Relaxed structures: P3121 Te(10-10) on I41/amd HfSiO4(100)

3 cells of Te(10-10) on 2 of HfSiO4(100), with [0001] along [001]; the film is strained by +0.2% and −2.1% in the plane and +1.0% along its normal. The learned potential PET-MAD placed the film on the substrate, for up to three pairs of terminations. DFT then relaxed up to 6 Å on each side of the interface, with the rest of the substrate held and the rest of the film rigid, and the same atoms of each slab alone.

The strained slab of P3121 Te(10-10) alone (Te54), relaxed in r2SCAN+rVV10:
54
Lattice="5.9625 0 0 0 13.114 0 0 0 35.84" pbc="T T F"
Te 5.003 1.442 7.128
Te 5.003 5.813 7.128
Te 5.002 10.184 7.129
Te 2.984 4.104 8.078
Te 2.983 8.475 8.076
Te 2.985 12.847 8.078
Te 0.99 1.493 9.137
Te 0.989 5.864 9.137
Te 0.99 10.237 9.137
Te 4.874 3.692 11.042
Te 4.874 8.063 11.042
Te 4.874 12.435 11.042
Te 2.852 1.952 12.063
Te 2.852 6.323 12.063
Te 2.852 10.694 12.063
Te 0.872 3.703 13.095
Te 0.872 8.074 13.095
Te 0.872 12.445 13.095
Te 4.847 1.518 14.94
Te 4.847 5.889 14.94
Te 4.847 10.26 14.94
Te 2.852 4.137 15.971
Te 2.852 8.509 15.971
Te 2.852 12.88 15.971
Te 0.872 1.517 17.002
Te 0.872 5.888 17.002
Te 0.872 10.26 17.002
Te 4.847 3.703 18.848
Te 4.847 8.075 18.848
Te 4.847 12.446 18.848
Te 2.852 1.952 19.878
Te 2.852 6.323 19.878
Te 2.852 10.694 19.878
Te 0.872 3.703 20.91
Te 0.872 8.074 20.91
Te 0.872 12.445 20.91
Te 4.847 1.518 22.756
Te 4.847 5.889 22.756
Te 4.847 10.26 22.756
Te 2.852 4.137 23.786
Te 2.852 8.509 23.786
Te 2.852 12.88 23.786
Te 0.839 1.501 24.803
Te 0.839 5.873 24.803
Te 0.839 10.244 24.803
Te 4.693 3.677 26.727
Te 4.693 8.048 26.727
Te 4.693 12.419 26.727
Te 2.705 1.931 27.838
Te 2.705 6.302 27.838
Te 2.705 10.673 27.838
Te 0.679 3.622 28.766
Te 0.679 7.993 28.766
Te 0.679 12.365 28.766
